Relaxed structures from a DFT study of a Ga dangling bond (backed by three N) near the interface of Al2O3 on Al0.25Ga0.75N(0001)

They can include metastable forms and reference structures, such as a clean host or a free molecule. Learned potentials proposed many of the starting structures, and made any amorphous part.

A reaction's end (Al71Ga56H5N75O80, net moment 1 μB), relaxed in r2SCAN:
287
Lattice="11.4785 0 0 -0.4415 11.47 0 -0.3357 -0.4538 23.5157" pbc="T T T"
N 3.491 0.886 0.014
N 5.575 3.178 0.03
N 8.717 2.399 0.148
N 2.526 4 0.122
N 10.945 4.796 0.117
N 7.84 5.495 0.06
N 0.799 10.09 0.059
N 0.352 1.683 0.194
N 4.709 6.29 0.2
N 6.917 8.595 0.184
N 6.532 0.163 0.316
N 1.732 7.079 0.274
N 10.036 7.846 0.326
N 3.947 9.328 0.256
N 9.111 10.923 0.331
Al 5.172 1.459 0.727
Ga 2.177 2.178 0.723
Ga 10.47 3.005 0.75
Ga 7.345 3.72 0.688
Ga 4.32 4.463 0.767
Ga 1.216 5.253 0.808
Ga 9.565 6.001 0.812
Ga 6.537 6.763 0.781
Al 3.482 7.571 0.844
Ga 2.562 10.623 0.76
Ga 10.954 11.34 0.808
Al 8.278 0.72 0.881
Ga 0.352 8.351 0.851
Ga 8.663 9.093 0.902
Al 5.662 9.836 0.863
N 5.163 1.388 2.671
N 2.144 2.162 2.697
N 10.505 2.963 2.702
N 7.389 3.72 2.685
N 4.308 4.483 2.724
N 6.514 6.791 2.735
N 3.388 7.552 2.73
N 5.652 9.886 2.749
N 2.543 10.663 2.718
N 8.23 0.678 2.76
N 1.229 5.297 2.758
N 9.601 6.006 2.764
N 0.386 8.299 2.791
N 8.716 9.085 2.818
N 10.94 11.366 2.751
Al 6.493 0.178 3.34
Al 3.433 0.925 3.332
Ga 5.63 3.188 3.321
Ga 2.539 3.968 3.342
Ga 3.858 9.356 3.344
Ga 0.356 1.694 3.353
Ga 8.725 2.47 3.355
Ga 10.94 4.738 3.381
Ga 7.822 5.493 3.361
Ga 4.743 6.275 3.351
Al 1.673 7.036 3.373
Ga 10.06 7.798 3.381
Ga 6.943 8.57 3.405
Ga 0.799 10.108 3.393
Ga 9.154 10.886 3.393
N 6.51 0.166 5.244
N 3.393 0.884 5.25
N 0.301 1.712 5.314
N 8.773 2.462 5.319
N 5.638 3.204 5.283
N 2.536 3.964 5.296
N 10.916 4.689 5.344
N 7.8 5.528 5.318
N 4.786 6.302 5.31
N 1.654 7.021 5.271
N 10.024 7.823 5.334
N 3.826 9.373 5.296
N 0.815 10.113 5.34
N 6.978 8.545 5.358
N 9.16 10.824 5.35
Ga 8.275 0.668 5.924
Ga 5.161 1.421 5.894
Ga 2.088 2.181 5.941
Ga 7.407 3.718 5.927
Ga 4.309 4.495 5.89
Ga 1.212 5.239 5.949
Ga 9.596 6.009 5.921
Al 6.519 6.788 5.91
Ga 3.417 7.565 5.912
Ga 0.338 8.312 5.931
Al 8.724 9.068 5.924
Ga 5.619 9.851 5.904
Al 2.54 10.619 5.918
Ga 11.382 -0.093 5.952
Al 10.492 2.943 5.952
N 5.142 1.436 7.849
N 4.26 4.48 7.837
N 6.522 6.785 7.802
N 8.742 9.073 7.827
N 2.554 10.59 7.821
N -0.063 -0.065 7.916
N 8.272 0.683 7.901
N 2.046 2.214 7.926
N 10.479 2.881 7.873
N 7.436 3.676 7.895
N 1.24 5.205 7.93
N 9.607 5.988 7.869
N 3.42 7.602 7.869
N 0.338 8.297 7.885
N 5.565 9.853 7.86
Ga 5.616 3.222 8.442
Ga 4.746 6.281 8.417
Ga 6.946 8.596 8.428
Ga 6.47 0.172 8.467
Ga 3.379 0.905 8.505
Al 0.323 1.673 8.542
Al 8.74 2.422 8.477
Al 2.563 3.953 8.482
Ga 10.898 4.698 8.51
Ga 7.831 5.506 8.479
Ga 1.666 7.031 8.504
Ga 10.053 7.766 8.498
Al 3.834 9.355 8.457
Ga 0.797 10.076 8.528
Ga 9.199 10.856 8.471
N 4.756 6.264 10.344
N 6.419 0.181 10.447
N 8.761 2.391 10.415
N 5.594 3.254 10.387
N 2.651 3.962 10.399
N 7.8 5.513 10.44
N 6.915 8.683 10.371
N 3.825 9.389 10.361
N 9.222 10.842 10.44
N 3.355 0.868 10.483
N 0.296 1.663 10.5
N 10.859 4.663 10.49
N 1.677 7.006 10.486
N 10.056 7.724 10.457
N 0.835 10.024 10.5
Ga 8.243 0.579 10.914
Ga 7.391 3.691 10.931
Ga 1.223 5.176 10.89
Ga 8.744 9.049 10.949
Al 5.542 9.875 10.95
Ga 5.097 1.506 11.024
Al 4.376 4.549 10.996
Ga 6.487 6.848 10.972
Ga 3.472 7.572 10.972
Ga 2.078 2.212 11.065
Al 10.462 2.902 11.068
Ga 0.332 8.239 11.144
Al 2.531 10.579 11.105
Ga -0.053 -0.197 11.182
Ga 9.533 5.98 11.19
O 8.011 -0.244 12.733
O 1.174 4.986 12.729
O 6.576 7.388 12.732
O 5.312 9.974 12.731
O 7.353 3.314 12.762
O 4.761 4.764 12.762
O 3.87 7.497 12.781
O 9.024 9.009 12.822
O 4.746 2.005 12.862
O 10.424 2.982 12.893
H 8.23 10.504 12.937
O 2.549 10.756 12.898
H 6.665 10.798 12.864
O 1.88 2.41 13.002
O 8.985 6.136 13.029
O -0.278 10.725 13.003
O 0.218 7.875 13.055
Al 5.703 3.377 13.64
Al 8.133 7.662 13.567
Al 0.541 3.558 13.672
Al 5.289 8.321 13.713
Al 8.793 2.911 13.782
Al 4.002 6.045 13.801
Al 0.85 6.378 13.782
Al 4.092 10.814 13.886
Al 3.331 2.165 13.99
Al 10.586 9.173 13.98
Al 1.129 11.134 14.166
O 8.746 1.34 14.62
O -0.358 5.388 14.611
O 2.419 6.175 14.655
O 5.618 0.403 14.83
O 4.158 3.528 14.849
Al 9.346 5.75 14.816
O 6.962 8.612 14.762
O 3.19 0.628 14.948
O 5.101 6.81 14.922
O 4.227 9.343 14.87
O 9.603 7.65 14.991
O 0.49 0.805 15.081
O 6.711 2.941 15.103
O 9.041 4.005 15.081
O 0.738 9.637 15.12
O 9.471 10.226 15.1
Al 10.204 0.476 15.261
O 0.872 3.371 15.406
Al 7.1 1.122 15.451
O 7.525 5.891 15.532
Al 8.018 9.573 15.868
Al 6.509 7.268 16.02
Al 7.506 4.175 16.2
Al -0.108 4.767 16.336
Al 4.576 0.768 16.374
Al 2.366 6.364 16.425
O 7.315 11.056 16.43
Al 0.575 1.951 16.571
Al 4.362 3.871 16.593
Al 4.031 9.052 16.566
O 2.522 8.116 16.731
O 10.334 1.302 16.787
O 9.751 5.729 16.825
Al 0.991 9.119 16.78
O 0.749 6.167 16.886
Al 9.648 7.504 16.936
O 7.986 8.195 16.99
O 6.188 1.373 17.055
O 3.827 2.266 17.122
O 5.938 4.441 17.237
O 5.314 7.971 17.227
O 3.276 5.123 17.285
O 10.802 8.812 17.307
O 3.981 10.682 17.307
O -0.194 3.433 17.553
O 8.505 3.726 17.672
Al 7.188 0.319 17.958
O 1.532 1.336 17.997
Al 9.63 2.41 17.96
O 1.577 9.82 18.358
Al 9.081 5.27 18.568
O 8.507 1.143 18.669
Al 3.267 2.241 18.807
O 9.727 7.148 18.875
Al 5.071 7.596 18.95
Al 10.28 9.229 18.994
Al 1.534 -0.074 19.106
Al 5.89 4.559 19.067
O 5.916 10.729 19.099
O 2.109 3.606 19.199
Al 2.929 5.231 19.247
O 8.683 10.045 19.202
Al 4.101 10.586 19.231
O -0.623 10.941 19.188
Al 0.286 3.393 19.343
O 4.649 5.933 19.3
O 3.749 8.749 19.259
O 1.694 6.576 19.36
O 3.408 0.534 19.472
O 10.582 2.081 19.485
O 4.784 3.199 19.519
O 10.647 4.868 19.486
Al 1.955 8.38 19.528
Al 9.863 0.415 19.575
O 7.53 5.141 19.575
Al -0.174 6.591 19.699
Al 7.116 9.615 19.727
O 6.504 8.022 19.802
O 0.131 8.444 19.953
O 1.59 -0.34 21.02
O 6.711 1.998 21.205
O 0.549 3.552 21.216
O 3.043 5.043 21.171
O 3.992 10.537 21.195
O 9.297 0.536 21.295
O 2.055 8.595 21.346
O 3.399 2.21 21.424
Al 5.221 2.853 21.418
O 5.789 4.681 21.405
O 8.933 3.772 21.465
Al 7.588 5.052 21.517
O 10.817 6.297 21.459
O 7.235 9.682 21.497
Al 3.184 0.383 21.557
O 8.016 6.848 21.603
O 4.822 7.562 21.588
O 10.016 9.202 21.608
Al 0.478 9.522 21.632
Al 10.588 4.473 21.725
Al 8.327 2.043 21.769
Al 2.237 3.563 21.761
Al 6.624 7.997 21.757
Al 4.466 5.816 21.852
Al 3.674 8.927 21.911
Al 9.624 7.465 22.017
Al 8.746 10.402 22.03
H 0.009 1.204 22.687
H 6.225 -0.31 22.805
H 1.36 6.645 22.769

A reaction's end (Al71Ga56H5N75O80, net moment 1 μB), relaxed in r2SCAN:
287
Lattice="11.4785 0 0 -0.4415 11.47 0 -0.3357 -0.4538 23.5157" pbc="T T T"
N 3.491 0.889 0.021
N 5.576 3.18 0.042
N 8.72 2.398 0.148
N 2.528 4.003 0.123
N 10.944 4.796 0.116
N 7.841 5.497 0.068
N 0.798 10.093 0.065
N 0.353 1.686 0.196
N 4.707 6.291 0.21
N 6.918 8.593 0.188
N 6.533 0.165 0.316
N 1.73 7.084 0.278
N 10.037 7.845 0.327
N 3.945 9.327 0.26
N 9.112 10.922 0.333
Al 5.173 1.462 0.728
Ga 2.179 2.183 0.721
Ga 10.47 3.009 0.747
Ga 7.346 3.722 0.684
Ga 4.32 4.465 0.768
Ga 1.216 5.257 0.802
Ga 9.566 6.002 0.809
Ga 6.536 6.764 0.782
Al 3.481 7.574 0.848
Ga 2.563 10.626 0.759
Ga 10.954 11.343 0.806
Al 8.279 0.722 0.878
Ga 0.35 8.355 0.852
Ga 8.663 9.094 0.9
Al 5.662 9.839 0.86
N 5.163 1.401 2.672
N 2.144 2.178 2.697
N 10.506 2.979 2.702
N 7.389 3.735 2.686
N 4.306 4.499 2.727
N 6.512 6.808 2.736
N 3.387 7.568 2.735
N 5.651 9.902 2.747
N 2.542 10.677 2.72
N 10.94 11.381 2.749
N 8.23 0.692 2.758
N 1.23 5.314 2.755
N 9.603 6.024 2.763
N 0.385 8.316 2.793
N 8.716 9.1 2.817
Al 6.493 0.194 3.338
Al 3.433 0.941 3.331
Ga 0.357 1.708 3.348
Ga 8.725 2.485 3.348
Ga 5.628 3.203 3.314
Ga 2.538 3.986 3.338
Ga 3.858 9.373 3.345
Ga 10.941 4.758 3.373
Ga 7.823 5.513 3.353
Ga 4.742 6.293 3.35
Al 1.672 7.055 3.374
Ga 10.061 7.817 3.38
Ga 6.942 8.589 3.402
Ga 0.799 10.125 3.394
Ga 9.154 10.902 3.389
N 6.509 0.195 5.241
N 3.393 0.91 5.248
N 0.302 1.738 5.306
N 8.772 2.493 5.309
N 5.631 3.231 5.272
N 2.532 3.994 5.292
N 10.917 4.725 5.333
N 7.801 5.564 5.306
N 4.783 6.331 5.308
N 1.653 7.053 5.273
N 10.025 7.857 5.332
N 3.826 9.403 5.297
N 0.815 10.143 5.341
N 9.159 10.856 5.345
N 6.978 8.578 5.353
Ga 8.273 0.699 5.92
Ga 5.16 1.449 5.893
Ga 2.089 2.208 5.936
Al 10.496 2.978 5.933
Ga 7.4 3.754 5.902
Ga 4.307 4.524 5.885
Ga 1.212 5.273 5.945
Ga 9.596 6.044 5.914
Al 6.518 6.824 5.903
Ga 3.416 7.597 5.914
Ga 0.337 8.345 5.938
Al 8.723 9.101 5.924
Ga 5.619 9.881 5.906
Al 2.539 10.649 5.924
Ga 11.379 -0.064 5.954
N 5.141 1.471 7.844
N 10.49 2.935 7.839
N 4.258 4.518 7.826
N 6.519 6.833 7.79
N 8.74 9.118 7.821
N 2.553 10.63 7.827
N -0.072 -0.026 7.915
N 8.27 0.736 7.891
N 2.049 2.251 7.911
N 7.42 3.733 7.851
N 1.242 5.251 7.921
N 9.609 6.039 7.857
N 3.419 7.646 7.868
N 0.337 8.343 7.889
N 5.567 9.891 7.855
Al 8.739 2.502 8.429
Ga 5.616 3.26 8.435
Ga 4.745 6.321 8.41
Ga 6.949 8.639 8.436
Ga 6.469 0.209 8.471
Ga 3.379 0.946 8.511
Al 0.321 1.721 8.525
Al 2.56 3.992 8.472
Ga 10.899 4.746 8.498
Ga 7.828 5.552 8.456
Ga 1.666 7.077 8.509
Ga 10.048 7.817 8.506
Al 3.839 9.399 8.473
Ga 0.794 10.124 8.544
Ga 9.186 10.899 8.479
N 8.764 2.54 10.311
N 4.754 6.304 10.331
N 6.433 0.224 10.442
N 5.59 3.296 10.371
N 2.639 4.006 10.379
N 7.803 5.577 10.398
N 6.923 8.723 10.372
N 3.838 9.441 10.373
N 9.178 10.909 10.444
N 3.355 0.915 10.484
N 0.297 1.731 10.459
N 10.867 4.731 10.468
N 1.678 7.062 10.485
N 10.05 7.796 10.455
N 0.82 10.094 10.515
Ga 8.252 0.752 10.845
Ga 7.382 3.774 10.935
Ga 1.224 5.227 10.89
Ga 5.108 1.544 11.034
Al 10.451 2.966 11.048
Al 4.362 4.586 10.979
Ga 6.49 6.888 10.952
Ga 3.482 7.621 10.979
Ga 8.729 9.124 11.008
Al 5.58 9.926 10.989
Ga 2.071 2.26 11.065
Al 2.537 10.628 11.124
Ga -0.093 -0.119 11.199
Ga 9.533 6.035 11.158
Ga 0.326 8.292 11.159
O 8.199 1.102 12.66
O 4.689 4.77 12.74
O 1.173 4.992 12.716
O 6.595 7.351 12.722
O 5.362 9.92 12.737
H 10.67 0.592 12.75
O 7.3 3.535 12.767
O 3.868 7.497 12.781
O 9.045 8.993 12.841
O 4.738 2.021 12.859
O 10.402 3.005 12.859
O 2.611 10.789 12.923
O 1.863 2.425 12.989
O 9.018 6.141 12.985
O -0.165 10.608 13.027
O 0.223 7.859 13.054
H 8.424 0.327 13.184
Al 5.684 3.411 13.62
Al 8.152 7.647 13.557
Al 8.69 2.704 13.704
Al 0.488 3.572 13.675
Al 5.324 8.289 13.702
Al 3.972 6.041 13.797
Al 0.834 6.362 13.786
Al 4.19 10.741 13.844
Al 3.313 2.171 13.989
Al 10.565 9.126 14.002
Al 1.178 11.124 14.241
O -0.36 5.312 14.584
Al 9.328 5.649 14.744
O 2.4 6.176 14.66
O 4.142 3.546 14.841
O 6.972 8.545 14.768
O 5.561 0.382 14.86
O 8.748 1.297 14.934
O 5.101 6.763 14.913
O 4.248 9.301 14.87
O 3.107 0.691 15.011
O 9.005 3.905 14.978
O 9.637 7.586 14.98
O 0.461 0.764 15.11
O 6.678 2.867 15.068
O 0.782 9.618 15.163
O 9.466 10.168 15.16
Al 10.21 0.4 15.42
O 0.866 3.33 15.409
Al 7.041 1.079 15.519
O 7.533 5.827 15.486
Al 7.988 9.513 15.894
Al 6.516 7.196 16.007
Al 7.527 4.102 16.137
Al -0.114 4.722 16.33
Al 4.514 0.745 16.379
Al 2.355 6.343 16.43
O 7.22 10.944 16.489
Al 0.605 1.915 16.594
Al 4.354 3.861 16.581
Al 4.046 9.021 16.563
O 9.746 5.653 16.8
O 2.536 8.084 16.765
Al 1.01 9.088 16.809
O 0.729 6.142 16.863
Al 9.674 7.438 16.902
O 10.433 1.169 16.955
O 8.001 8.107 16.982
O 6.143 1.335 17.095
O 3.814 2.268 17.131
O 5.945 4.414 17.204
O 5.325 7.933 17.222
O 3.267 5.105 17.292
O 10.816 8.763 17.311
O 3.955 10.647 17.317
O -0.192 3.394 17.559
O 8.503 3.669 17.642
Al 7.152 0.281 17.989
O 1.559 1.325 18.043
Al 9.629 2.363 17.972
O 1.58 9.795 18.39
Al 9.082 5.222 18.544
O 8.487 1.106 18.678
Al 3.26 2.22 18.814
O 9.734 7.088 18.852
Al 5.076 7.568 18.943
Al 5.897 4.53 19.026
Al 10.282 9.195 18.982
Al 1.535 -0.098 19.135
O 5.898 10.692 19.136
O 2.109 3.589 19.222
Al 2.934 5.211 19.247
O 8.685 10.006 19.196
Al 4.087 10.552 19.238
O -0.618 10.903 19.219
O 4.658 5.904 19.295
O 3.751 8.712 19.283
Al 0.283 3.357 19.353
O 1.688 6.546 19.357
O 3.421 0.516 19.496
O 10.56 2.063 19.519
O 4.791 3.186 19.523
O 10.643 4.827 19.498
Al 1.952 8.346 19.541
Al 9.86 0.384 19.568
O 7.531 5.099 19.561
Al -0.182 6.557 19.694
Al 7.118 9.582 19.728
O 6.502 7.991 19.809
O 0.12 8.409 19.959
O 1.594 -0.352 21.038
O 6.706 1.981 21.219
O 0.547 3.527 21.231
O 3.046 5.038 21.177
O 3.986 10.515 21.213
O 9.289 0.513 21.294
O 3.405 2.204 21.433
Al 5.223 2.85 21.409
O 5.791 4.67 21.429
O 2.045 8.571 21.358
O 8.926 3.758 21.473
Al 7.585 5.036 21.506
O 10.813 6.277 21.459
O 7.242 9.657 21.498
Al 3.193 0.373 21.558
O 8.017 6.83 21.602
O 4.823 7.547 21.603
O 10.019 9.188 21.621
Al 0.471 9.509 21.633
Al 10.584 4.456 21.714
Al 8.327 2.026 21.764
Al 2.24 3.555 21.757
Al 6.622 7.979 21.758
Al 4.469 5.804 21.86
Al 3.668 8.908 21.912
Al 9.625 7.45 22.015
Al 8.746 10.386 22.031
H 0.011 1.209 22.69
H 6.221 -0.306 22.805
H 1.361 6.654 22.772

A reaction's end (Al71Ga56H5N75O80, net moment 1 μB), relaxed in r2SCAN:
287
Lattice="11.4785 0 0 -0.4415 11.47 0 -0.3357 -0.4538 23.5157" pbc="T T T"
N 3.492 0.888 0.021
N 5.577 3.178 0.044
N 8.721 2.397 0.149
N 2.529 4.001 0.125
N 10.946 4.796 0.114
N 7.842 5.495 0.068
N 0.8 10.092 0.064
N 0.355 1.684 0.197
N 4.709 6.29 0.206
N 6.918 8.592 0.188
N 6.534 0.164 0.316
N 1.733 7.082 0.277
N 10.039 7.844 0.326
N 3.944 9.327 0.258
N 9.113 10.921 0.333
Al 5.174 1.46 0.729
Ga 2.181 2.181 0.722
Ga 10.472 3.008 0.746
Ga 7.348 3.72 0.685
Ga 4.322 4.464 0.767
Ga 1.217 5.255 0.802
Ga 9.568 6 0.808
Ga 6.537 6.762 0.78
Al 3.484 7.572 0.847
Ga 0.352 8.354 0.85
Ga 2.564 10.625 0.76
Ga 10.955 11.341 0.806
Al 8.281 0.72 0.879
Ga 8.665 9.091 0.9
Al 5.662 9.837 0.859
N 5.168 1.396 2.674
N 2.151 2.173 2.699
N 10.512 2.974 2.702
N 7.394 3.731 2.688
N 4.311 4.495 2.728
N 6.518 6.803 2.736
N 3.393 7.564 2.734
N 5.656 9.898 2.747
N 2.549 10.673 2.722
N 8.236 0.687 2.76
N 1.236 5.31 2.756
N 9.608 6.019 2.762
N 0.39 8.311 2.792
N 8.721 9.095 2.817
N 10.945 11.376 2.75
Al 6.499 0.189 3.34
Al 3.44 0.937 3.335
Ga 0.363 1.704 3.348
Ga 8.732 2.48 3.35
Ga 5.634 3.198 3.316
Ga 2.544 3.981 3.34
Ga 3.865 9.369 3.346
Ga 10.947 4.753 3.374
Ga 7.828 5.508 3.352
Ga 4.748 6.288 3.351
Al 1.679 7.05 3.373
Ga 10.066 7.811 3.379
Ga 6.947 8.584 3.402
Ga 0.806 10.12 3.393
Ga 9.159 10.897 3.39
N 6.519 0.188 5.244
N 3.404 0.904 5.254
N 0.313 1.73 5.306
N 8.783 2.486 5.313
N 5.639 3.222 5.275
N 2.541 3.985 5.295
N 10.927 4.717 5.334
N 7.809 5.557 5.306
N 4.792 6.323 5.31
N 1.663 7.046 5.272
N 10.034 7.847 5.33
N 3.837 9.396 5.3
N 0.826 10.134 5.341
N 9.169 10.848 5.347
N 6.985 8.571 5.354
Ga 8.284 0.691 5.923
Ga 5.172 1.44 5.899
Ga 2.097 2.2 5.942
Al 10.509 2.97 5.935
Ga 7.409 3.748 5.902
Ga 4.317 4.516 5.888
Ga 1.222 5.265 5.945
Ga 9.604 6.034 5.915
Al 6.527 6.816 5.905
Ga 3.427 7.59 5.914
Ga 0.346 8.336 5.934
Al 8.732 9.092 5.922
Ga 5.63 9.876 5.912
Al 2.55 10.641 5.926
Ga -0.087 -0.072 5.951
N 10.51 2.923 7.842
N 4.27 4.508 7.83
N 6.531 6.823 7.794
N 8.751 9.103 7.818
N 2.568 10.62 7.829
N -0.053 -0.038 7.911
N 8.288 0.725 7.896
N 5.159 1.459 7.854
N 2.06 2.239 7.921
N 7.431 3.723 7.85
N 1.256 5.241 7.92
N 9.618 6.024 7.858
N 3.433 7.638 7.868
N 0.348 8.33 7.885
N 5.583 9.888 7.865
Al 8.756 2.497 8.424
Ga 5.63 3.251 8.439
Ga 4.758 6.312 8.412
Ga 6.961 8.628 8.44
Ga 6.491 0.203 8.488
Ga 3.394 0.935 8.516
Al 0.332 1.703 8.538
Al 2.573 3.982 8.476
Ga 10.915 4.737 8.499
Ga 7.838 5.539 8.463
Ga 1.68 7.067 8.505
Ga 10.06 7.803 8.503
Al 3.854 9.389 8.476
Ga 0.809 10.108 8.54
Ga 9.208 10.882 8.471
N 8.79 2.542 10.299
N 4.767 6.294 10.332
N 5.605 3.285 10.375
N 2.652 3.992 10.385
N 7.811 5.558 10.409
N 6.935 8.714 10.376
N 3.857 9.431 10.377
N 9.217 10.885 10.426
N 6.472 0.224 10.482
N 3.372 0.903 10.489
N 0.302 1.694 10.487
N 10.889 4.722 10.467
N 1.694 7.051 10.479
N 10.062 7.779 10.45
N 0.845 10.066 10.507
Ga 8.307 0.744 10.828
Ga 7.4 3.748 10.942
Ga 1.243 5.221 10.892
Ga 5.121 1.539 11.047
Al 4.38 4.576 10.981
Ga 6.501 6.876 10.962
Ga 3.494 7.608 10.983
Ga 8.743 9.112 11
Al 5.595 9.916 10.996
Ga 2.082 2.245 11.073
Al 10.475 2.96 11.052
Ga 0.339 8.275 11.148
Al 2.549 10.614 11.122
Ga -0.066 -0.161 11.199
Ga 9.545 6.022 11.16
O 8.674 1.082 12.599
O 4.731 4.767 12.736
O 1.206 5.022 12.722
O 6.595 7.355 12.727
O 5.321 9.912 12.745
O 7.322 3.414 12.769
O 3.864 7.469 12.788
O 9.048 8.981 12.831
O 4.737 2.022 12.871
O 10.463 3.04 12.859
O 2.581 10.786 12.918
O 1.874 2.438 12.992
O 9.013 6.127 12.981
O 0.227 7.889 13.048
O -0.254 10.729 12.998
H 8.524 0.309 13.167
Al 5.695 3.403 13.627
Al 8.158 7.642 13.567
H 7.049 10.644 13.577
Al 8.785 2.69 13.681
Al 0.523 3.602 13.68
Al 5.305 8.266 13.716
Al 3.966 6.007 13.811
Al 0.835 6.391 13.788
Al 4.141 10.742 13.867
Al 3.313 2.187 14
Al 10.562 9.191 13.963
Al 1.121 11.168 14.196
O -0.354 5.33 14.583
Al 9.327 5.649 14.745
O 2.392 6.189 14.673
O 4.107 3.592 14.832
O 6.952 8.533 14.774
O 5.534 0.386 14.867
O 8.703 1.323 14.943
O 5.092 6.749 14.92
O 4.231 9.293 14.876
O 3.089 0.694 15.001
O 8.996 3.903 14.964
O 9.611 7.585 14.972
O 0.424 0.801 15.098
O 6.612 2.889 15.114
O 0.739 9.657 15.131
O 9.447 10.181 15.151
Al 10.177 0.414 15.416
O 0.879 3.35 15.416
Al 7.013 1.091 15.529
O 7.527 5.825 15.482
Al 7.969 9.52 15.884
Al 6.507 7.189 16.016
Al 7.517 4.106 16.134
Al -0.114 4.731 16.331
Al 4.496 0.75 16.389
Al 2.342 6.354 16.441
O 7.211 10.95 16.497
Al 0.587 1.926 16.589
Al 4.354 3.882 16.576
Al 4.03 9.022 16.572
O 9.74 5.656 16.79
O 2.507 8.103 16.751
Al 0.988 9.12 16.782
O 0.721 6.144 16.886
Al 9.659 7.444 16.888
O 10.411 1.175 16.954
O 7.987 8.114 16.982
O 6.123 1.329 17.111
O 3.807 2.285 17.12
O 5.937 4.441 17.216
O 5.308 7.929 17.224
O 3.265 5.122 17.299
O 10.802 8.773 17.294
O 3.941 10.651 17.318
O -0.206 3.397 17.554
O 8.494 3.676 17.638
Al 7.145 0.282 17.997
O 1.55 1.332 18.032
Al 9.616 2.369 17.974
O 1.564 9.808 18.375
Al 9.076 5.229 18.539
O 8.474 1.114 18.687
Al 3.257 2.23 18.806
O 9.728 7.09 18.841
Al 5.066 7.572 18.948
Al 5.891 4.538 19.034
Al 10.277 9.203 18.969
Al 1.526 -0.088 19.127
O 5.891 10.69 19.139
O 2.103 3.594 19.217
Al 2.927 5.217 19.248
O 8.68 10.01 19.196
Al 4.08 10.559 19.238
O -0.626 10.911 19.213
Al 0.277 3.361 19.348
O 4.651 5.91 19.312
O 3.739 8.719 19.273
O 1.685 6.554 19.359
O 3.413 0.525 19.49
O 10.554 2.068 19.517
O 4.786 3.188 19.524
O 10.638 4.83 19.493
Al 1.939 8.356 19.528
Al 9.853 0.389 19.567
O 7.53 5.103 19.565
Al -0.187 6.561 19.684
Al 7.114 9.582 19.727
O 6.497 7.992 19.809
O 0.111 8.415 19.947
O 1.587 -0.346 21.034
O 6.704 1.981 21.221
O 0.545 3.528 21.228
O 3.039 5.039 21.18
O 3.977 10.519 21.208
O 9.289 0.515 21.295
O 2.037 8.579 21.349
O 3.403 2.206 21.436
Al 5.22 2.849 21.408
O 5.79 4.67 21.427
O 8.925 3.758 21.474
Al 7.585 5.037 21.505
O 10.811 6.28 21.453
O 7.241 9.658 21.498
Al 3.187 0.377 21.557
O 8.015 6.832 21.603
O 4.817 7.552 21.602
O 10.02 9.189 21.623
Al 0.467 9.514 21.63
Al 10.584 4.459 21.712
Al 8.327 2.027 21.764
Al 2.236 3.556 21.758
Al 6.62 7.98 21.759
Al 4.466 5.806 21.853
Al 3.66 8.911 21.909
Al 9.625 7.451 22.014
Al 8.745 10.386 22.031
H 0.014 1.207 22.691
H 6.225 -0.306 22.806
H 1.363 6.65 22.771
